Relaxed structures from a DFT study of AlHMe2 adsorbed on bare TiN(100)

They can include metastable forms and reference structures, such as a clean host or a free molecule. Learned potentials proposed many of the starting structures, and made any amorphous part.

A slab (AlC2H7N52Ti52), relaxed in r2SCAN+rVV10 with the first 52 atoms held:
114
Lattice="10.77 0 0 0 10.77 0 0 0 27" pbc="T T F"
N 0 0 5
Ti 2.071 0.414 5
N 4.142 0.828 5
Ti 6.213 1.243 5
N 8.285 1.657 5
Ti 10.356 2.071 5
N 1.657 2.485 5
Ti 3.728 2.9 5
N 5.799 3.314 5
Ti 7.87 3.728 5
N 9.941 4.142 5
Ti 1.243 4.557 5
N 3.314 4.971 5
Ti 5.385 5.385 5
N 7.456 5.799 5
Ti 9.527 6.213 5
N 0.828 6.628 5
Ti 2.9 7.042 5
N 4.971 7.456 5
Ti 7.042 7.87 5
N 9.113 8.285 5
Ti 0.414 8.699 5
N 2.485 9.113 5
Ti 4.557 9.527 5
N 6.628 9.941 5
Ti 8.699 10.356 5
Ti 0 0 7.112
N 2.071 0.414 7.112
Ti 4.142 0.828 7.112
N 6.213 1.243 7.112
Ti 8.285 1.657 7.112
N 10.356 2.071 7.112
Ti 1.657 2.485 7.112
N 3.728 2.9 7.112
Ti 5.799 3.314 7.112
N 7.87 3.728 7.112
Ti 9.941 4.142 7.112
N 1.243 4.557 7.112
Ti 3.314 4.971 7.112
N 5.385 5.385 7.112
Ti 7.456 5.799 7.112
N 9.527 6.213 7.112
Ti 0.828 6.628 7.112
N 2.9 7.042 7.112
Ti 4.971 7.456 7.112
N 7.042 7.87 7.112
Ti 9.113 8.285 7.112
N 0.414 8.699 7.112
Ti 2.485 9.113 7.112
N 4.557 9.527 7.112
Ti 6.628 9.941 7.112
N 8.699 10.356 7.112
Ti 2.056 0.413 9.227
N 4.143 0.829 9.239
Ti 6.236 1.236 9.235
N 8.286 1.659 9.229
Ti 10.34 2.056 9.236
N 1.654 2.482 9.237
Ti 3.731 2.904 9.213
N 5.8 3.311 9.238
Ti 7.872 3.708 9.225
N 9.942 4.141 9.239
Ti 1.248 4.554 9.213
N 3.314 4.969 9.234
Ti 5.38 5.386 9.213
N 7.456 5.797 9.234
Ti 9.529 6.216 9.216
N 0.828 6.629 9.234
Ti 2.9 7.037 9.214
N 4.972 7.457 9.235
Ti 7.04 7.885 9.224
N 9.11 8.289 9.238
Ti 0.408 8.708 9.225
N 2.488 9.113 9.237
Ti 4.569 9.528 9.228
N 6.63 9.945 9.243
N 10.767 10.768 9.243
Ti 8.696 10.372 9.281
Ti 4.127 0.836 11.226
Ti 1.656 2.494 11.225
Ti 5.785 3.315 11.228
Ti 9.951 4.162 11.228
Ti 3.313 4.968 11.226
Ti 7.451 5.783 11.221
Ti 0.838 6.63 11.223
Ti 4.974 7.441 11.225
Ti 9.12 8.212 11.222
Ti 2.504 9.105 11.226
Ti 8.273 1.748 11.296
Ti 6.562 9.925 11.267
Ti 0.071 10.766 11.269
N 2.08 0.416 11.388
N 6.194 1.248 11.359
N 10.372 2.084 11.358
N 3.727 2.905 11.376
N 7.863 3.75 11.378
N 1.249 4.558 11.376
N 5.379 5.384 11.376
N 9.531 6.211 11.386
N 2.901 7.035 11.376
N 7.041 7.858 11.365
N 0.421 8.684 11.366
N 4.548 9.519 11.387
N 8.7 10.348 11.442
H 8.313 1.565 13.238
Al 8.636 10.692 13.326
H 0.564 0.035 13.614
H 6.107 9.769 13.607
C 7.077 9.766 14.13
C 10.433 10.43 14.126
H 7.286 8.719 14.366
H 10.636 9.382 14.361
H 10.427 0.214 15.073
H 6.86 10.279 15.075

A slab (AlC2H7N52Ti52), relaxed in r2SCAN+rVV10 with the first 52 atoms held:
114
Lattice="10.77 0 0 0 10.77 0 0 0 27" pbc="T T F"
N 0 0 5
Ti 2.071 0.414 5
N 4.142 0.828 5
Ti 6.213 1.243 5
N 8.285 1.657 5
Ti 10.356 2.071 5
N 1.657 2.485 5
Ti 3.728 2.9 5
N 5.799 3.314 5
Ti 7.87 3.728 5
N 9.941 4.142 5
Ti 1.243 4.557 5
N 3.314 4.971 5
Ti 5.385 5.385 5
N 7.456 5.799 5
Ti 9.527 6.213 5
N 0.828 6.628 5
Ti 2.9 7.042 5
N 4.971 7.456 5
Ti 7.042 7.87 5
N 9.113 8.285 5
Ti 0.414 8.699 5
N 2.485 9.113 5
Ti 4.557 9.527 5
N 6.628 9.941 5
Ti 8.699 10.356 5
Ti 0 0 7.112
N 2.071 0.414 7.112
Ti 4.142 0.828 7.112
N 6.213 1.243 7.112
Ti 8.285 1.657 7.112
N 10.356 2.071 7.112
Ti 1.657 2.485 7.112
N 3.728 2.9 7.112
Ti 5.799 3.314 7.112
N 7.87 3.728 7.112
Ti 9.941 4.142 7.112
N 1.243 4.557 7.112
Ti 3.314 4.971 7.112
N 5.385 5.385 7.112
Ti 7.456 5.799 7.112
N 9.527 6.213 7.112
Ti 0.828 6.628 7.112
N 2.9 7.042 7.112
Ti 4.971 7.456 7.112
N 7.042 7.87 7.112
Ti 9.113 8.285 7.112
N 0.414 8.699 7.112
Ti 2.485 9.113 7.112
N 4.557 9.527 7.112
Ti 6.628 9.941 7.112
N 8.699 10.356 7.112
Ti 2.052 0.413 9.225
N 4.141 0.828 9.234
Ti 6.229 1.244 9.224
N 8.288 1.655 9.243
Ti 10.349 2.049 9.235
N 1.654 2.484 9.238
Ti 3.729 2.905 9.213
N 5.8 3.313 9.235
Ti 7.871 3.716 9.228
N 9.942 4.141 9.239
Ti 1.247 4.553 9.213
N 3.312 4.971 9.234
Ti 5.38 5.385 9.214
N 7.456 5.797 9.237
Ti 9.526 6.228 9.227
N 0.826 6.631 9.237
Ti 2.897 7.036 9.213
N 4.972 7.456 9.234
Ti 7.051 7.877 9.224
N 9.111 8.288 9.243
Ti 0.399 8.714 9.236
N 2.484 9.112 9.239
Ti 4.559 9.525 9.216
N 6.631 9.944 9.238
N 0.002 10.769 9.228
Ti 8.715 10.358 9.28
Ti 4.126 0.833 11.221
Ti 1.658 2.5 11.228
Ti 5.784 3.311 11.225
Ti 9.949 4.158 11.226
Ti 3.311 4.972 11.226
Ti 7.448 5.781 11.226
Ti 0.837 6.629 11.225
Ti 4.973 7.446 11.223
Ti 2.505 9.103 11.228
Ti 6.555 9.935 11.222
Ti 0.09 0.012 11.296
Ti 8.268 1.724 11.268
Ti 9.109 8.214 11.268
N 2.093 0.421 11.379
N 6.201 1.244 11.365
N 10.361 2.091 11.359
N 3.727 2.905 11.376
N 7.862 3.736 11.388
N 1.248 4.558 11.376
N 5.377 5.384 11.376
N 9.529 6.204 11.388
N 2.9 7.035 11.376
N 7.028 7.864 11.366
N 0.427 8.683 11.359
N 4.554 9.523 11.386
N 8.691 10.353 11.44
H 10.675 10.751 13.238
Al 9.033 10.423 13.324
H 8.101 2.186 13.61
H 9.155 7.73 13.608
C 8.099 1.211 14.123
C 8.775 8.626 14.125
H 7.051 0.997 14.353
H 7.728 8.415 14.36
H 8.607 1.421 15.073
H 9.33 8.628 15.071

A slab (AlC2H7N52Ti52), relaxed in r2SCAN+rVV10 with the first 52 atoms held:
114
Lattice="10.77 0 0 0 10.77 0 0 0 27" pbc="T T F"
N 0 0 5
Ti 2.071 0.414 5
N 4.142 0.828 5
Ti 6.213 1.243 5
N 8.285 1.657 5
Ti 10.356 2.071 5
N 1.657 2.485 5
Ti 3.728 2.9 5
N 5.799 3.314 5
Ti 7.87 3.728 5
N 9.941 4.142 5
Ti 1.243 4.557 5
N 3.314 4.971 5
Ti 5.385 5.385 5
N 7.456 5.799 5
Ti 9.527 6.213 5
N 0.828 6.628 5
Ti 2.9 7.042 5
N 4.971 7.456 5
Ti 7.042 7.87 5
N 9.113 8.285 5
Ti 0.414 8.699 5
N 2.485 9.113 5
Ti 4.557 9.527 5
N 6.628 9.941 5
Ti 8.699 10.356 5
Ti 0 0 7.112
N 2.071 0.414 7.112
Ti 4.142 0.828 7.112
N 6.213 1.243 7.112
Ti 8.285 1.657 7.112
N 10.356 2.071 7.112
Ti 1.657 2.485 7.112
N 3.728 2.9 7.112
Ti 5.799 3.314 7.112
N 7.87 3.728 7.112
Ti 9.941 4.142 7.112
N 1.243 4.557 7.112
Ti 3.314 4.971 7.112
N 5.385 5.385 7.112
Ti 7.456 5.799 7.112
N 9.527 6.213 7.112
Ti 0.828 6.628 7.112
N 2.9 7.042 7.112
Ti 4.971 7.456 7.112
N 7.042 7.87 7.112
Ti 9.113 8.285 7.112
N 0.414 8.699 7.112
Ti 2.485 9.113 7.112
N 4.557 9.527 7.112
Ti 6.628 9.941 7.112
N 8.699 10.356 7.112
Ti 2.052 0.413 9.225
N 4.141 0.828 9.234
Ti 6.229 1.244 9.224
N 8.288 1.655 9.243
Ti 10.349 2.049 9.235
N 1.654 2.484 9.238
Ti 3.729 2.905 9.213
N 5.8 3.313 9.235
Ti 7.871 3.716 9.228
N 9.942 4.141 9.239
Ti 1.247 4.553 9.213
N 3.312 4.971 9.234
Ti 5.38 5.385 9.214
N 7.456 5.797 9.237
Ti 9.526 6.228 9.227
N 0.826 6.631 9.237
Ti 2.897 7.036 9.213
N 4.972 7.456 9.235
Ti 7.051 7.877 9.224
N 9.111 8.288 9.243
Ti 0.399 8.714 9.236
N 2.484 9.112 9.239
Ti 4.559 9.525 9.216
N 6.631 9.944 9.238
N 0.002 10.769 9.229
Ti 8.715 10.359 9.281
Ti 4.126 0.833 11.221
Ti 1.658 2.5 11.228
Ti 5.784 3.311 11.225
Ti 9.949 4.158 11.226
Ti 3.311 4.972 11.226
Ti 7.448 5.781 11.226
Ti 0.837 6.629 11.225
Ti 4.973 7.446 11.223
Ti 2.505 9.103 11.228
Ti 6.555 9.934 11.222
Ti 0.09 0.011 11.296
Ti 8.268 1.723 11.268
Ti 9.109 8.214 11.268
N 2.093 0.421 11.378
N 6.201 1.244 11.365
N 10.361 2.091 11.359
N 3.727 2.905 11.376
N 7.862 3.736 11.387
N 1.248 4.558 11.376
N 5.377 5.384 11.376
N 9.529 6.204 11.388
N 2.9 7.035 11.376
N 7.028 7.864 11.366
N 0.427 8.683 11.358
N 4.554 9.523 11.386
N 8.691 10.353 11.442
H 10.676 10.747 13.238
Al 9.033 10.423 13.326
H 8.111 2.188 13.612
H 9.142 7.729 13.614
C 8.106 1.214 14.127
C 8.768 8.629 14.13
H 7.058 1.005 14.359
H 7.72 8.425 14.364
H 8.617 1.424 15.075
H 9.322 8.63 15.077

A slab (AlC2H7N52Ti52), relaxed in r2SCAN+rVV10 with the first 52 atoms held:
114
Lattice="10.77 0 0 0 10.77 0 0 0 27" pbc="T T F"
N 0 0 5
Ti 2.071 0.414 5
N 4.142 0.828 5
Ti 6.213 1.243 5
N 8.285 1.657 5
Ti 10.356 2.071 5
N 1.657 2.485 5
Ti 3.728 2.9 5
N 5.799 3.314 5
Ti 7.87 3.728 5
N 9.941 4.142 5
Ti 1.243 4.557 5
N 3.314 4.971 5
Ti 5.385 5.385 5
N 7.456 5.799 5
Ti 9.527 6.213 5
N 0.828 6.628 5
Ti 2.9 7.042 5
N 4.971 7.456 5
Ti 7.042 7.87 5
N 9.113 8.285 5
Ti 0.414 8.699 5
N 2.485 9.113 5
Ti 4.557 9.527 5
N 6.628 9.941 5
Ti 8.699 10.356 5
Ti 0 0 7.112
N 2.071 0.414 7.112
Ti 4.142 0.828 7.112
N 6.213 1.243 7.112
Ti 8.285 1.657 7.112
N 10.356 2.071 7.112
Ti 1.657 2.485 7.112
N 3.728 2.9 7.112
Ti 5.799 3.314 7.112
N 7.87 3.728 7.112
Ti 9.941 4.142 7.112
N 1.243 4.557 7.112
Ti 3.314 4.971 7.112
N 5.385 5.385 7.112
Ti 7.456 5.799 7.112
N 9.527 6.213 7.112
Ti 0.828 6.628 7.112
N 2.9 7.042 7.112
Ti 4.971 7.456 7.112
N 7.042 7.87 7.112
Ti 9.113 8.285 7.112
N 0.414 8.699 7.112
Ti 2.485 9.113 7.112
N 4.557 9.527 7.112
Ti 6.628 9.941 7.112
N 8.699 10.356 7.112
N 0.004 0.003 9.238
N 4.144 0.827 9.229
Ti 6.194 1.241 9.225
N 8.283 1.657 9.234
Ti 10.371 2.073 9.224
N 1.66 2.483 9.243
Ti 3.721 2.877 9.235
N 5.796 3.313 9.238
Ti 7.871 3.733 9.213
N 9.942 4.141 9.235
Ti 1.243 4.544 9.228
N 3.314 4.97 9.239
Ti 5.389 5.382 9.213
N 7.454 5.799 9.234
Ti 9.522 6.213 9.214
N 0.829 6.625 9.237
Ti 2.898 7.057 9.227
N 4.968 7.459 9.237
Ti 7.039 7.864 9.213
N 9.114 8.285 9.234
Ti 0.423 8.705 9.224
N 2.484 9.116 9.243
Ti 4.541 9.543 9.236
N 6.626 9.941 9.239
Ti 8.701 10.354 9.216
Ti 2.087 0.417 9.281
Ti 8.268 1.662 11.221
Ti 5.8 3.328 11.228
Ti 9.926 4.139 11.225
Ti 3.321 4.986 11.226
Ti 7.453 5.801 11.226
Ti 0.82 6.609 11.226
Ti 4.979 7.457 11.225
Ti 9.115 8.274 11.223
Ti 6.647 9.931 11.228
Ti 10.697 10.763 11.222
Ti 4.233 0.84 11.296
Ti 1.641 2.552 11.269
Ti 2.481 9.043 11.267
N 2.063 0.412 11.441
N 6.235 1.25 11.378
N 10.343 2.072 11.365
N 3.733 2.919 11.359
N 7.87 3.734 11.376
N 1.234 4.565 11.387
N 5.39 5.386 11.376
N 9.52 6.212 11.376
N 2.901 7.033 11.388
N 7.043 7.864 11.377
N 0.4 8.692 11.366
N 4.57 9.511 11.358
N 8.696 10.352 11.386
H 4.049 0.805 13.238
Al 2.406 0.48 13.326
H 1.476 3.014 13.614
H 2.526 8.557 13.612
C 1.476 2.039 14.128
C 2.144 9.453 14.128
H 0.429 1.827 14.363
H 1.096 9.243 14.359
H 1.988 2.249 15.075
H 2.695 9.456 15.077

A slab (AlC2H7N52Ti52), relaxed in rev-vdW-DF2 with the first 52 atoms held:
114
Lattice="10.7851 0 0 0 10.7851 0 0 0 27.0378" pbc="T T F"
N 0 0 5.007
Ti 2.074 0.415 5.007
N 4.148 0.829 5.007
Ti 6.222 1.245 5.007
N 8.297 1.659 5.007
Ti 10.37 2.074 5.007
N 1.659 2.489 5.007
Ti 3.733 2.904 5.007
N 5.807 3.319 5.007
Ti 7.881 3.733 5.007
N 9.955 4.148 5.007
Ti 1.245 4.563 5.007
N 3.319 4.978 5.007
Ti 5.393 5.393 5.007
N 7.466 5.807 5.007
Ti 9.54 6.222 5.007
N 0.829 6.637 5.007
Ti 2.904 7.052 5.007
N 4.978 7.466 5.007
Ti 7.052 7.881 5.007
N 9.126 8.297 5.007
Ti 0.415 8.711 5.007
N 2.489 9.126 5.007
Ti 4.563 9.54 5.007
N 6.637 9.955 5.007
Ti 8.711 10.37 5.007
Ti 0 0 7.122
N 2.074 0.415 7.122
Ti 4.148 0.829 7.122
N 6.222 1.245 7.122
Ti 8.297 1.659 7.122
N 10.37 2.074 7.122
Ti 1.659 2.489 7.122
N 3.733 2.904 7.122
Ti 5.807 3.319 7.122
N 7.881 3.733 7.122
Ti 9.955 4.148 7.122
N 1.245 4.563 7.122
Ti 3.319 4.978 7.122
N 5.393 5.393 7.122
Ti 7.466 5.807 7.122
N 9.54 6.222 7.122
Ti 0.829 6.637 7.122
N 2.904 7.052 7.122
Ti 4.978 7.466 7.122
N 7.052 7.881 7.122
Ti 9.126 8.297 7.122
N 0.415 8.711 7.122
Ti 2.489 9.126 7.122
N 4.563 9.54 7.122
Ti 6.637 9.955 7.122
N 8.711 10.37 7.122
Ti 2.055 0.413 9.234
N 4.146 0.83 9.248
Ti 6.236 1.246 9.233
Ti 10.364 2.052 9.245
Ti 3.734 2.908 9.222
N 5.807 3.318 9.248
Ti 7.882 3.722 9.236
Ti 1.248 4.56 9.222
N 3.317 4.978 9.248
Ti 5.388 5.392 9.224
N 7.467 5.805 9.25
Ti 9.539 6.236 9.235
Ti 2.901 7.047 9.223
N 4.979 7.467 9.248
Ti 7.06 7.887 9.234
Ti 0.4 8.727 9.245
Ti 4.564 9.539 9.225
N 0.002 10.784 9.238
N 8.3 1.658 9.254
N 1.657 2.488 9.251
N 9.956 4.147 9.252
N 0.827 6.64 9.251
N 9.125 8.299 9.254
N 2.487 9.125 9.252
N 6.64 9.958 9.251
Ti 8.728 10.373 9.29
Ti 4.134 0.835 11.236
Ti 1.661 2.503 11.242
Ti 5.792 3.316 11.24
Ti 9.963 4.162 11.24
Ti 3.316 4.979 11.241
Ti 7.458 5.791 11.241
Ti 0.838 6.638 11.24
Ti 4.98 7.457 11.238
Ti 2.507 9.116 11.243
Ti 6.568 9.948 11.236
Ti 0.087 0.012 11.308
Ti 8.28 1.722 11.278
Ti 9.122 8.229 11.278
N 2.095 0.421 11.392
N 6.21 1.245 11.38
N 10.375 2.093 11.375
N 3.733 2.909 11.391
N 7.873 3.741 11.401
N 1.249 4.564 11.391
N 5.386 5.391 11.391
N 9.542 6.213 11.401
N 2.904 7.046 11.391
N 7.038 7.875 11.381
N 0.427 8.695 11.375
N 4.56 9.537 11.399
N 8.702 10.368 11.458
H 10.703 10.765 13.254
Al 9.053 10.437 13.36
H 8.114 2.194 13.633
H 9.159 7.729 13.631
C 8.122 1.22 14.165
C 8.795 8.632 14.163
H 7.071 1.002 14.413
H 7.74 8.432 14.414
H 8.649 1.443 15.111
H 9.368 8.627 15.108

A slab (AlC2H7N52Ti52), relaxed in vdW-DF2 with the first 52 atoms held:
114
Lattice="11.0371 0 0 0 11.0371 0 0 0 27.6696" pbc="T T F"
N 0 0 5.124
Ti 2.122 0.424 5.124
N 4.245 0.849 5.124
Ti 6.367 1.274 5.124
N 8.491 1.698 5.124
Ti 10.613 2.122 5.124
N 1.698 2.547 5.124
Ti 3.821 2.972 5.124
N 5.943 3.396 5.124
Ti 8.065 3.821 5.124
N 10.188 4.245 5.124
Ti 1.274 4.67 5.124
N 3.396 5.094 5.124
Ti 5.519 5.519 5.124
N 7.641 5.943 5.124
Ti 9.763 6.367 5.124
N 0.849 6.792 5.124
Ti 2.972 7.217 5.124
N 5.094 7.641 5.124
Ti 7.217 8.065 5.124
N 9.339 8.491 5.124
Ti 0.424 8.915 5.124
N 2.547 9.339 5.124
Ti 4.67 9.763 5.124
N 6.792 10.188 5.124
Ti 8.915 10.613 5.124
Ti 0 0 7.288
N 2.122 0.424 7.288
Ti 4.245 0.849 7.288
N 6.367 1.274 7.288
Ti 8.491 1.698 7.288
N 10.613 2.122 7.288
Ti 1.698 2.547 7.288
N 3.821 2.972 7.288
Ti 5.943 3.396 7.288
N 8.065 3.821 7.288
Ti 10.188 4.245 7.288
N 1.274 4.67 7.288
Ti 3.396 5.094 7.288
N 5.519 5.519 7.288
Ti 7.641 5.943 7.288
N 9.763 6.367 7.288
Ti 0.849 6.792 7.288
N 2.972 7.217 7.288
Ti 5.094 7.641 7.288
N 7.217 8.065 7.288
Ti 9.339 8.491 7.288
N 0.424 8.915 7.288
Ti 2.547 9.339 7.288
N 4.67 9.763 7.288
Ti 6.792 10.188 7.288
N 8.915 10.613 7.288
Ti 3.821 2.977 9.437
Ti 1.278 4.666 9.436
Ti 5.513 5.518 9.439
Ti 2.969 7.21 9.437
Ti 4.672 9.762 9.44
Ti 2.097 0.422 9.452
N 4.242 0.849 9.475
Ti 6.385 1.274 9.452
N 8.494 1.696 9.479
Ti 10.605 2.092 9.468
N 1.695 2.546 9.478
N 5.942 3.394 9.473
Ti 8.066 3.808 9.453
N 10.189 4.245 9.478
N 3.394 5.094 9.473
N 7.641 5.94 9.476
Ti 9.762 6.384 9.451
N 0.847 6.796 9.476
N 5.096 7.641 9.475
Ti 7.227 8.073 9.453
N 9.338 8.493 9.479
Ti 0.407 8.938 9.469
N 2.547 9.338 9.479
N 6.796 10.191 9.48
Ti 8.936 10.616 9.531
N 0.001 11.035 9.471
Ti 4.222 0.858 11.504
Ti 8.471 1.779 11.541
Ti 1.698 2.571 11.511
Ti 5.919 3.392 11.508
Ti 10.201 4.268 11.507
Ti 3.393 5.097 11.51
Ti 7.629 5.914 11.508
Ti 0.864 6.796 11.506
Ti 5.101 7.625 11.508
Ti 9.329 8.404 11.541
Ti 2.576 9.321 11.512
Ti 6.709 10.184 11.507
Ti 0.105 0.009 11.6
N 6.353 1.276 11.636
N 10.618 2.146 11.628
N 3.819 2.978 11.645
N 1.279 4.672 11.645
N 5.511 5.516 11.645
N 2.974 7.21 11.646
N 7.202 8.056 11.636
N 0.44 8.896 11.628
N 2.142 0.431 11.653
N 8.057 3.826 11.655
N 9.765 6.36 11.656
N 4.669 9.759 11.656
N 8.897 10.608 11.772
H 10.9 11.003 13.548
Al 9.264 10.679 13.698
H 8.351 2.167 14.037
H 9.38 7.993 14.029
C 8.356 1.201 14.563
C 9.022 8.889 14.559
H 7.313 0.983 14.813
H 7.975 8.695 14.816
H 8.883 1.404 15.504
H 9.593 8.9 15.496
